Relaxed structures from a DFT study of Ti on C's site at the coherent twin boundary on (111) in C (Fd-3m)

They can include metastable forms and reference structures, such as a clean host or a free molecule. Learned potentials proposed many of the starting structures, and made any amorphous part.

A guest at one site (C431Ti), relaxed in r2SCAN:
432
Lattice="7.5515 -4.3599 0 0 8.7197 0 0 0 37.0507" pbc="T T T"
C 3.769 -2.176 1.481
C 6.29 -2.179 1.487
C 0 0 1.496
C 2.52 0.002 1.487
C 5.035 0 1.49
C 1.262 2.181 1.487
C 3.783 2.184 1.481
C 6.294 2.177 1.487
C 0 4.352 1.481
C 2.517 4.36 1.49
C 5.032 4.362 1.487
C 1.258 6.536 1.487
C 5.021 -2.899 1.988
C 1.26 -0.728 2.006
C 3.774 -0.725 2.002
C 6.292 -0.729 2.002
C 0 1.455 2.006
C 2.531 1.461 1.988
C 5.037 1.453 2.002
C 1.26 3.63 2.002
C 3.778 3.635 2.002
C 6.292 3.632 2.006
C 0 5.797 1.988
C 2.515 5.813 2.002
C 5.012 -2.894 3.512
C 1.267 -0.731 3.548
C 3.776 -0.723 3.547
C 6.29 -0.729 3.547
C 0 1.462 3.548
C 2.54 1.466 3.512
C 5.038 1.451 3.547
C 1.262 3.631 3.547
C 3.776 3.637 3.547
C 6.285 3.628 3.548
C 0 5.787 3.512
C 2.514 5.811 3.547
C 6.252 -3.61 4.034
C 1.3 0.75 4.034
C 0 7.219 4.034
C 2.519 -1.454 4.065
C 5.026 -1.446 4.059
C 3.786 0.73 4.059
C 6.291 0.716 4.059
C 0 2.908 4.065
C 2.526 2.913 4.059
C 5.033 2.905 4.065
C 1.261 5.075 4.059
C 3.766 5.09 4.059
C 6.053 -3.495 5.514
C 1.499 0.865 5.514
C 0 6.989 5.514
C 2.517 -1.453 5.611
C 5.011 -1.423 5.619
C 3.814 0.731 5.619
C 6.278 0.691 5.619
C 0 2.906 5.611
C 2.541 2.937 5.619
C 5.035 2.907 5.611
C 1.274 5.051 5.619
C 3.738 5.091 5.619
C 3.765 -2.174 6.135
C 6.254 -2.147 6.124
Ti 0 0 6.123
C 2.566 0.017 6.124
C 5.035 0 6.132
C 6.284 2.129 6.124
C 1.298 2.213 6.124
C 3.787 2.186 6.135
C 0 4.347 6.135
C 2.517 4.36 6.132
C 4.986 4.377 6.124
C 1.268 6.489 6.124
C 3.769 -2.176 7.685
C 6.284 -2.181 7.691
C 2.521 0.007 7.691
C 5.035 0 7.684
C 1.268 2.179 7.691
C 3.783 2.184 7.685
C 6.298 2.172 7.691
C 0 4.352 7.685
C 2.517 4.36 7.684
C 5.031 4.367 7.691
C 1.254 6.532 7.691
C 0 0 7.958
C 5.029 -2.904 8.208
C 3.776 -0.724 8.206
C 6.291 -0.729 8.206
C 2.523 1.456 8.208
C 5.037 1.452 8.206
C 1.261 3.631 8.206
C 3.776 3.636 8.206
C 0 5.807 8.208
C 2.515 5.812 8.206
C 1.268 -0.732 8.259
C 0 1.464 8.259
C 6.284 3.628 8.259
C 5.035 -2.907 9.781
C 1.279 -0.739 9.818
C 3.779 -0.727 9.779
C 6.292 -0.725 9.779
C 0 1.477 9.817
C 2.517 1.453 9.781
C 5.033 1.451 9.779
C 1.26 3.635 9.779
C 3.773 3.633 9.779
C 6.273 3.621 9.817
C 0 5.813 9.781
C 2.519 5.811 9.779
C 3.777 -2.181 10.296
C 6.29 -2.173 10.309
C 0 0 10.324
C 2.525 -0.001 10.309
C 5.035 0 10.295
C 1.262 2.187 10.309
C 3.775 2.179 10.296
C 6.289 2.173 10.309
C 0 4.361 10.296
C 2.517 4.36 10.295
C 5.027 4.359 10.309
C 1.263 6.533 10.309
C 3.776 -2.18 11.838
C 6.289 -2.177 11.845
C 2.522 0.002 11.845
C 5.035 0 11.838
C 1.263 2.183 11.845
C 3.776 2.18 11.838
C 6.292 2.174 11.845
C 0 4.359 11.838
C 2.517 4.36 11.838
C 5.03 4.361 11.845
C 1.26 6.534 11.845
C 0 0 11.85
C 6.291 -3.632 12.357
C 2.519 -1.454 12.354
C 5.033 -1.452 12.355
C 1.261 0.728 12.357
C 3.778 0.727 12.355
C 6.293 0.724 12.355
C 0 2.908 12.354
C 2.519 2.908 12.355
C 5.034 2.906 12.354
C 1.259 5.084 12.355
C 3.774 5.087 12.355
C 0 7.263 12.357
C 6.292 -3.633 13.894
C 2.518 -1.454 13.893
C 5.033 -1.453 13.894
C 1.26 0.727 13.894
C 3.777 0.727 13.894
C 6.293 0.725 13.894
C 0 2.907 13.893
C 2.519 2.907 13.894
C 5.034 2.906 13.893
C 1.259 5.085 13.894
C 3.775 5.087 13.894
C 0 7.265 13.894
C 5.034 -2.906 14.407
C 1.259 -0.727 14.406
C 3.776 -0.727 14.407
C 6.293 -0.727 14.407
C 0 1.453 14.406
C 2.519 1.454 14.407
C 5.035 1.453 14.407
C 1.259 3.633 14.407
C 3.776 3.633 14.407
C 6.293 3.633 14.406
C 0 5.812 14.407
C 2.517 5.813 14.407
C 5.034 -2.907 15.945
C 1.259 -0.727 15.945
C 3.776 -0.727 15.945
C 6.293 -0.727 15.945
C 0 1.453 15.945
C 2.518 1.453 15.945
C 5.035 1.453 15.945
C 1.259 3.633 15.945
C 3.776 3.633 15.945
C 6.293 3.633 15.945
C 0 5.812 15.945
C 2.517 5.813 15.945
C 3.776 -2.18 16.458
C 6.293 -2.18 16.458
C 0 0 16.457
C 2.518 0 16.458
C 5.035 0 16.458
C 1.259 2.18 16.458
C 3.776 2.18 16.458
C 6.293 2.179 16.458
C 0 4.359 16.458
C 2.517 4.36 16.458
C 5.035 4.36 16.458
C 1.259 6.539 16.458
C 3.776 -2.18 17.996
C 6.293 -2.18 17.996
C 0 0 17.996
C 2.517 0 17.996
C 5.035 0 17.996
C 1.259 2.18 17.996
C 3.776 2.18 17.996
C 6.293 2.18 17.996
C 0 4.359 17.996
C 2.517 4.36 17.996
C 5.035 4.36 17.996
C 1.259 6.539 17.996
C 6.293 -3.634 18.509
C 2.517 -1.454 18.509
C 5.035 -1.454 18.509
C 1.259 0.726 18.509
C 3.776 0.726 18.509
C 6.293 0.726 18.509
C 0 2.906 18.509
C 2.517 2.906 18.509
C 5.035 2.906 18.509
C 1.259 5.086 18.509
C 3.776 5.086 18.509
C 0 7.266 18.509
C 6.293 -3.634 20.048
C 2.517 -1.454 20.048
C 5.035 -1.454 20.048
C 1.259 0.726 20.048
C 3.776 0.726 20.048
C 6.293 0.726 20.048
C 0 2.906 20.048
C 2.517 2.906 20.048
C 5.035 2.906 20.048
C 1.259 5.086 20.048
C 3.776 5.086 20.048
C 0 7.266 20.048
C 5.035 -2.907 20.56
C 1.259 -0.727 20.56
C 3.776 -0.727 20.56
C 6.293 -0.727 20.56
C 0 1.453 20.56
C 2.517 1.453 20.56
C 5.035 1.453 20.56
C 1.259 3.633 20.56
C 3.776 3.633 20.56
C 6.293 3.633 20.56
C 0 5.813 20.56
C 2.517 5.813 20.56
C 5.035 -2.907 22.099
C 1.259 -0.727 22.099
C 3.776 -0.727 22.099
C 6.293 -0.727 22.099
C 0 1.453 22.099
C 2.517 1.453 22.099
C 5.035 1.453 22.099
C 1.259 3.633 22.099
C 3.776 3.633 22.099
C 6.293 3.633 22.099
C 0 5.813 22.099
C 2.517 5.813 22.099
C 3.776 -2.18 22.612
C 6.293 -2.18 22.612
C 0 0 22.612
C 2.517 0 22.612
C 5.035 0 22.612
C 1.259 2.18 22.612
C 3.776 2.18 22.612
C 6.293 2.18 22.612
C 0 4.36 22.612
C 2.517 4.36 22.612
C 5.035 4.36 22.612
C 1.259 6.539 22.612
C 3.776 -2.18 24.15
C 6.293 -2.18 24.15
C 0 0 24.15
C 2.517 0 24.15
C 5.035 0 24.15
C 1.259 2.18 24.15
C 3.776 2.18 24.15
C 6.293 2.18 24.15
C 0 4.36 24.15
C 2.517 4.36 24.15
C 5.035 4.36 24.15
C 1.259 6.539 24.15
C 6.293 -3.634 24.663
C 2.517 -1.454 24.663
C 5.035 -1.454 24.663
C 1.259 0.726 24.663
C 3.776 0.726 24.663
C 6.293 0.726 24.663
C 0 2.906 24.663
C 2.517 2.906 24.663
C 5.035 2.906 24.663
C 1.259 5.086 24.663
C 3.776 5.086 24.663
C 0 7.266 24.663
C 6.293 -3.634 26.2
C 2.517 -1.454 26.2
C 5.035 -1.454 26.2
C 1.259 0.726 26.2
C 3.776 0.726 26.2
C 6.293 0.726 26.2
C 0 2.906 26.2
C 2.517 2.906 26.2
C 5.035 2.906 26.2
C 1.259 5.086 26.2
C 3.776 5.086 26.2
C 0 7.266 26.2
C 5.035 -2.907 26.716
C 1.259 -0.727 26.716
C 3.776 -0.727 26.716
C 6.293 -0.727 26.716
C 0 1.453 26.716
C 2.517 1.453 26.716
C 5.035 1.453 26.716
C 1.259 3.633 26.716
C 3.776 3.633 26.716
C 6.293 3.633 26.716
C 0 5.813 26.716
C 2.517 5.813 26.716
C 5.035 -2.907 28.279
C 1.259 -0.727 28.279
C 3.776 -0.727 28.279
C 6.293 -0.727 28.279
C 0 1.453 28.279
C 2.517 1.453 28.279
C 5.035 1.453 28.279
C 1.259 3.633 28.279
C 3.776 3.633 28.279
C 6.293 3.633 28.279
C 0 5.813 28.279
C 2.517 5.813 28.279
C 6.293 -3.634 28.795
C 2.517 -1.454 28.795
C 5.035 -1.454 28.795
C 1.259 0.726 28.795
C 3.776 0.726 28.795
C 6.293 0.726 28.795
C 0 2.906 28.795
C 2.517 2.906 28.795
C 5.035 2.906 28.795
C 1.259 5.086 28.795
C 3.776 5.086 28.795
C 0 7.266 28.795
C 6.293 -3.634 30.332
C 2.517 -1.454 30.333
C 5.035 -1.454 30.332
C 1.259 0.726 30.332
C 3.776 0.726 30.332
C 6.293 0.726 30.332
C 0 2.906 30.333
C 2.517 2.906 30.332
C 5.035 2.906 30.333
C 1.259 5.086 30.332
C 3.776 5.086 30.332
C 0 7.266 30.332
C 3.776 -2.18 30.845
C 6.293 -2.18 30.845
C 0 0 30.845
C 2.517 0 30.845
C 5.035 0 30.845
C 1.259 2.18 30.845
C 3.776 2.18 30.845
C 6.293 2.18 30.845
C 0 4.36 30.845
C 2.517 4.36 30.845
C 5.035 4.36 30.845
C 1.259 6.539 30.845
C 3.776 -2.18 32.384
C 6.293 -2.18 32.384
C 0 0 32.383
C 2.517 0 32.384
C 5.035 0 32.384
C 1.259 2.18 32.384
C 3.776 2.18 32.384
C 6.293 2.18 32.384
C 0 4.36 32.384
C 2.517 4.36 32.384
C 5.035 4.36 32.384
C 1.259 6.54 32.384
C 5.035 -2.907 32.897
C 1.259 -0.727 32.896
C 3.776 -0.727 32.896
C 6.293 -0.727 32.896
C 0 1.453 32.896
C 2.517 1.453 32.897
C 5.035 1.453 32.896
C 1.259 3.633 32.896
C 3.776 3.633 32.896
C 6.293 3.633 32.896
C 0 5.813 32.897
C 2.517 5.813 32.896
C 5.035 -2.907 34.436
C 1.258 -0.727 34.435
C 3.776 -0.727 34.435
C 6.293 -0.727 34.435
C 0 1.453 34.435
C 2.517 1.453 34.436
C 5.035 1.453 34.435
C 1.259 3.633 34.435
C 3.776 3.633 34.435
C 6.294 3.633 34.435
C 0 5.813 34.436
C 2.517 5.813 34.435
C 6.293 -3.634 34.949
C 2.517 -1.453 34.947
C 5.034 -1.453 34.948
C 1.259 0.726 34.949
C 3.776 0.726 34.948
C 6.293 0.726 34.948
C 0 2.905 34.947
C 2.518 2.906 34.948
C 5.036 2.907 34.947
C 1.259 5.086 34.948
C 3.776 5.086 34.948
C 0 7.266 34.949
C 6.293 -3.634 36.488
C 2.516 -1.453 36.484
C 5.034 -1.453 36.487
C 1.259 0.726 36.488
C 3.777 0.727 36.487
C 6.293 0.725 36.487
C 0 2.905 36.484
C 2.518 2.907 36.487
C 5.036 2.907 36.484
C 1.259 5.085 36.487
C 3.775 5.087 36.487
C 0 7.266 36.488
C 3.772 -2.178 36.996
C 6.293 -2.18 36.999
C 0 0 37.004
C 2.518 0 36.999
C 5.035 0 37
C 1.259 2.18 36.999
C 3.78 2.182 36.996
C 6.293 2.18 36.999
C 0 4.355 36.996
C 2.517 4.36 37
C 5.034 4.36 36.999
C 1.259 6.539 36.999

A guest at one site (C431Ti), relaxed in r2SCAN:
432
Lattice="7.5515 -4.3599 0 0 8.7197 0 0 0 37.0507" pbc="T T T"
C 6.282 -2.174 1.473
C 2.524 -0.004 1.48
C 5.035 0 1.493
C 7.551 0 1.493
C 1.259 2.187 1.48
C 3.788 2.186 1.473
C 6.294 2.178 1.493
C 2.519 4.359 1.493
C 5.034 4.36 1.493
C 7.545 4.356 1.48
C 1.259 6.526 1.473
C 3.776 6.538 1.493
C 5.033 -2.906 2.006
C 7.527 -2.893 1.97
C 3.779 -0.729 2.007
C 6.292 -0.726 2.006
C 2.543 1.467 1.97
C 5.036 1.453 2.006
C 1.259 3.636 2.007
C 3.777 3.634 2.006
C 6.29 3.631 2.007
C 0 5.811 2.006
C 2.518 5.811 2.006
C 1.259 7.963 1.97
C 7.538 -2.899 3.497
C 2.531 1.461 3.497
C 1.259 7.977 3.497
C 3.781 -0.73 3.555
C 6.295 -0.727 3.555
C 5.034 1.451 3.555
C 7.551 1.454 3.556
C 1.259 3.639 3.555
C 3.774 3.633 3.555
C 6.288 3.63 3.555
C 2.519 5.814 3.555
C 5.035 5.811 3.556
C 1.259 0.726 3.761
C 2.526 -1.453 4.069
C 5.041 -1.457 4.075
C 3.78 0.719 4.069
C 6.293 0.726 4.073
C 0.005 2.913 4.069
C 2.513 2.913 4.069
C 5.028 2.902 4.075
C 7.543 2.906 4.069
C 1.259 5.093 4.075
C 3.776 5.086 4.073
C 6.289 5.079 4.069
C 5.045 -1.46 5.626
C 7.543 -1.405 5.637
Ti 1.259 0.726 5.596
C 3.822 0.709 5.637
C 6.293 0.726 5.628
C 5.024 2.9 5.626
C 7.514 2.874 5.637
C 2.526 2.955 5.637
C 1.259 5.099 5.626
C 3.776 5.086 5.628
C 6.247 5.069 5.637
C 2.555 7.234 5.637
C 5.072 -0.005 6.142
C 7.538 0.034 6.142
C 6.27 2.15 6.142
C 2.532 4.394 6.142
C 4.998 4.354 6.142
C 3.799 6.51 6.142
C 6.294 -2.181 6.15
C 2.749 -0.134 6.247
C 3.776 2.179 6.15
C 1.259 2.446 6.246
C 7.32 4.226 6.247
C 1.259 6.54 6.15
C 6.292 -2.18 7.695
C 2.556 -0.023 7.725
C 5.045 -0.004 7.699
C 7.55 0.01 7.699
C 1.259 2.224 7.725
C 3.777 2.18 7.695
C 6.285 2.172 7.699
C 7.513 4.337 7.725
C 2.519 4.37 7.699
C 5.024 4.356 7.699
C 1.259 6.538 7.695
C 3.784 6.532 7.699
C 7.545 -2.903 8.215
C 6.297 -0.724 8.216
C 5.035 1.448 8.216
C 2.524 1.457 8.215
C 7.547 1.455 8.216
C 3.772 3.635 8.216
C 2.522 5.815 8.216
C 5.034 5.808 8.216
C 1.259 7.985 8.215
C 3.798 -0.74 8.25
C 6.271 3.62 8.25
C 1.259 3.659 8.25
C 7.55 -2.906 9.781
C 3.789 -0.735 9.797
C 6.297 -0.727 9.784
C 5.033 1.45 9.784
C 2.52 1.454 9.781
C 7.55 1.455 9.784
C 1.259 3.648 9.797
C 3.773 3.633 9.784
C 6.28 3.625 9.797
C 2.52 5.815 9.784
C 5.036 5.809 9.784
C 1.259 7.99 9.781
C 6.294 -2.181 10.3
C 2.52 -0.002 10.299
C 5.039 -0.002 10.307
C 7.551 0.004 10.307
C 1.259 2.182 10.299
C 3.776 2.179 10.3
C 6.29 2.176 10.307
C 2.519 4.364 10.307
C 5.03 4.358 10.307
C 7.549 4.358 10.299
C 1.259 6.54 10.3
C 3.78 6.536 10.307
C 6.293 -2.181 11.839
C 0 -0.001 11.838
C 2.518 -0.001 11.838
C 5.037 0 11.842
C 7.55 0.002 11.843
C 1.259 2.18 11.838
C 3.776 2.179 11.839
C 6.292 2.177 11.842
C 2.519 4.361 11.842
C 5.032 4.36 11.842
C 1.259 6.54 11.839
C 3.777 6.537 11.843
C 6.293 -3.634 12.352
C 2.518 -1.454 12.352
C 5.035 -1.454 12.354
C 1.259 0.726 12.351
C 3.776 0.726 12.352
C 6.293 0.726 12.357
C 0 2.906 12.352
C 2.517 2.906 12.352
C 5.034 2.906 12.354
C 1.259 5.087 12.354
C 3.776 5.086 12.357
C 0 7.266 12.352
C 6.293 -3.634 13.891
C 2.517 -1.454 13.891
C 5.035 -1.454 13.892
C 1.259 0.726 13.89
C 3.776 0.726 13.891
C 6.293 0.726 13.894
C 0 2.906 13.891
C 2.517 2.906 13.891
C 5.034 2.906 13.892
C 1.259 5.087 13.892
C 3.776 5.086 13.894
C 0 7.266 13.891
C 5.035 -2.907 14.405
C 1.259 -0.727 14.404
C 3.776 -0.727 14.404
C 6.293 -0.727 14.405
C 0 1.453 14.404
C 2.517 1.453 14.404
C 5.034 1.453 14.405
C 1.259 3.633 14.404
C 3.776 3.632 14.405
C 6.293 3.633 14.404
C 0 5.813 14.405
C 2.517 5.813 14.405
C 5.035 -2.907 15.943
C 1.259 -0.727 15.942
C 3.776 -0.727 15.943
C 6.293 -0.727 15.943
C 0 1.453 15.942
C 2.517 1.453 15.942
C 5.034 1.453 15.943
C 1.259 3.633 15.943
C 3.776 3.632 15.943
C 6.293 3.633 15.943
C 0 5.813 15.943
C 2.517 5.813 15.943
C 3.776 -2.18 16.456
C 6.293 -2.181 16.456
C 0 -0.001 16.455
C 2.517 -0.001 16.455
C 5.035 -0.001 16.456
C 1.259 2.179 16.455
C 3.776 2.179 16.456
C 6.293 2.179 16.456
C 0 4.359 16.456
C 2.517 4.359 16.456
C 5.035 4.359 16.456
C 1.259 6.539 16.456
C 3.776 -2.18 17.994
C 6.293 -2.181 17.994
C 0 -0.001 17.994
C 2.517 -0.001 17.994
C 5.035 -0.001 17.994
C 1.259 2.179 17.994
C 3.776 2.179 17.994
C 6.293 2.179 17.994
C 0 4.359 17.994
C 2.517 4.359 17.994
C 5.035 4.359 17.994
C 1.259 6.539 17.994
C 6.293 -3.634 18.507
C 2.517 -1.454 18.507
C 5.035 -1.454 18.507
C 1.259 0.726 18.507
C 3.776 0.726 18.507
C 6.293 0.726 18.507
C 0 2.906 18.507
C 2.517 2.906 18.507
C 5.034 2.906 18.507
C 1.259 5.086 18.507
C 3.776 5.086 18.507
C 0 7.266 18.507
C 6.293 -3.634 20.045
C 2.517 -1.454 20.045
C 5.035 -1.454 20.045
C 1.259 0.726 20.045
C 3.776 0.726 20.045
C 6.293 0.726 20.045
C 0 2.906 20.045
C 2.517 2.906 20.045
C 5.035 2.906 20.045
C 1.259 5.086 20.045
C 3.776 5.086 20.045
C 0 7.266 20.045
C 5.035 -2.907 20.558
C 1.259 -0.727 20.558
C 3.776 -0.727 20.558
C 6.293 -0.727 20.558
C 0 1.453 20.558
C 2.517 1.453 20.558
C 5.035 1.453 20.558
C 1.259 3.633 20.558
C 3.776 3.633 20.558
C 6.293 3.633 20.558
C 0 5.813 20.558
C 2.517 5.813 20.558
C 5.035 -2.907 22.096
C 1.259 -0.727 22.096
C 3.776 -0.727 22.096
C 6.293 -0.727 22.096
C 0 1.453 22.096
C 2.517 1.453 22.096
C 5.035 1.453 22.096
C 1.259 3.633 22.096
C 3.776 3.633 22.096
C 6.293 3.633 22.096
C 0 5.813 22.096
C 2.517 5.813 22.096
C 3.776 -2.18 22.609
C 6.293 -2.18 22.609
C 0 -0.001 22.609
C 2.517 -0.001 22.609
C 5.035 -0.001 22.609
C 1.259 2.179 22.609
C 3.776 2.179 22.609
C 6.293 2.179 22.609
C 0 4.359 22.609
C 2.517 4.359 22.609
C 5.035 4.359 22.609
C 1.259 6.539 22.609
C 3.776 -2.18 24.148
C 6.293 -2.18 24.148
C 0 -0.001 24.148
C 2.517 -0.001 24.148
C 5.035 -0.001 24.148
C 1.259 2.179 24.148
C 3.776 2.179 24.148
C 6.293 2.179 24.148
C 0 4.359 24.148
C 2.517 4.359 24.148
C 5.035 4.359 24.148
C 1.259 6.539 24.148
C 6.293 -3.634 24.66
C 2.517 -1.454 24.66
C 5.035 -1.454 24.66
C 1.259 0.726 24.66
C 3.776 0.726 24.66
C 6.293 0.726 24.66
C 0 2.906 24.66
C 2.517 2.906 24.66
C 5.035 2.906 24.66
C 1.259 5.086 24.66
C 3.776 5.086 24.66
C 0 7.266 24.66
C 6.293 -3.634 26.198
C 2.517 -1.454 26.198
C 5.035 -1.454 26.198
C 1.259 0.726 26.198
C 3.776 0.726 26.198
C 6.293 0.726 26.198
C 0 2.906 26.198
C 2.517 2.906 26.198
C 5.035 2.906 26.198
C 1.259 5.086 26.198
C 3.776 5.086 26.198
C 0 7.266 26.198
C 5.035 -2.907 26.714
C 1.259 -0.727 26.714
C 3.776 -0.727 26.714
C 6.293 -0.727 26.714
C 0 1.453 26.714
C 2.517 1.453 26.714
C 5.035 1.453 26.714
C 1.259 3.633 26.714
C 3.776 3.633 26.714
C 6.293 3.633 26.714
C 0 5.813 26.714
C 2.517 5.813 26.714
C 5.035 -2.907 28.277
C 1.259 -0.727 28.276
C 3.776 -0.727 28.277
C 6.293 -0.727 28.277
C 0 1.453 28.276
C 2.517 1.453 28.276
C 5.035 1.453 28.277
C 1.259 3.633 28.277
C 3.776 3.633 28.277
C 6.293 3.633 28.277
C 0 5.813 28.277
C 2.517 5.813 28.277
C 6.293 -3.634 28.793
C 2.517 -1.454 28.793
C 5.035 -1.454 28.793
C 1.259 0.726 28.793
C 3.776 0.726 28.793
C 6.293 0.726 28.793
C 0 2.906 28.793
C 2.517 2.906 28.793
C 5.035 2.906 28.793
C 1.259 5.086 28.793
C 3.776 5.086 28.793
C 0 7.266 28.793
C 6.293 -3.634 30.33
C 2.517 -1.454 30.33
C 5.035 -1.454 30.33
C 1.259 0.726 30.33
C 3.776 0.726 30.33
C 6.293 0.726 30.33
C 0 2.906 30.33
C 2.517 2.906 30.33
C 5.035 2.906 30.33
C 1.259 5.086 30.33
C 3.776 5.086 30.33
C 0 7.266 30.33
C 3.776 -2.18 30.843
C 6.293 -2.18 30.843
C 0 0 30.843
C 2.517 0 30.843
C 5.035 0 30.843
C 1.259 2.179 30.843
C 3.776 2.179 30.843
C 6.293 2.179 30.843
C 0 4.359 30.843
C 2.517 4.359 30.843
C 5.035 4.359 30.843
C 1.259 6.539 30.843
C 3.776 -2.18 32.381
C 6.293 -2.18 32.382
C 0 0 32.381
C 2.517 0 32.381
C 5.034 0 32.381
C 1.259 2.179 32.381
C 3.776 2.179 32.382
C 6.293 2.179 32.381
C 0 4.359 32.381
C 2.517 4.359 32.381
C 5.035 4.359 32.381
C 1.259 6.539 32.382
C 5.034 -2.907 32.894
C 1.259 -0.727 32.894
C 3.776 -0.727 32.893
C 6.293 -0.727 32.894
C 0 1.453 32.894
C 2.517 1.453 32.894
C 5.035 1.453 32.894
C 1.259 3.632 32.893
C 3.776 3.633 32.894
C 6.294 3.633 32.893
C 0 5.812 32.894
C 2.517 5.812 32.894
C 5.034 -2.907 34.433
C 1.259 -0.728 34.433
C 3.775 -0.727 34.431
C 6.292 -0.727 34.433
C 0 1.453 34.433
C 2.518 1.453 34.433
C 5.035 1.453 34.433
C 1.259 3.632 34.431
C 3.777 3.633 34.433
C 6.294 3.633 34.431
C 0 5.812 34.433
C 2.517 5.812 34.433
C 6.292 -3.634 34.945
C 5.032 -1.453 34.944
C 1.259 0.726 34.946
C 3.777 0.726 34.945
C 6.293 0.726 34.947
C 0 2.907 34.945
C 2.518 2.907 34.945
C 5.037 2.907 34.944
C 1.259 5.083 34.944
C 3.776 5.086 34.947
C 0 7.265 34.945
C 2.518 7.265 34.945
C 6.291 -3.633 36.483
C 5.031 -1.452 36.482
C 7.55 -1.452 36.483
C 1.259 0.726 36.486
C 3.778 0.727 36.483
C 6.293 0.726 36.487
C 2.519 2.908 36.483
C 5.038 2.908 36.482
C 1.259 5.082 36.482
C 3.776 5.086 36.487
C 0 7.263 36.483
C 2.518 7.263 36.483
C 6.286 -2.176 36.991
C 2.52 -0.002 36.995
C 5.035 0 37
C 1.259 2.183 36.995
C 3.784 2.184 36.991
C 6.294 2.179 37
C 0 4.359 37
C 2.518 4.359 37
C 5.035 4.36 37
C 7.549 4.358 36.995
C 1.259 6.531 36.991
C 3.775 6.539 37
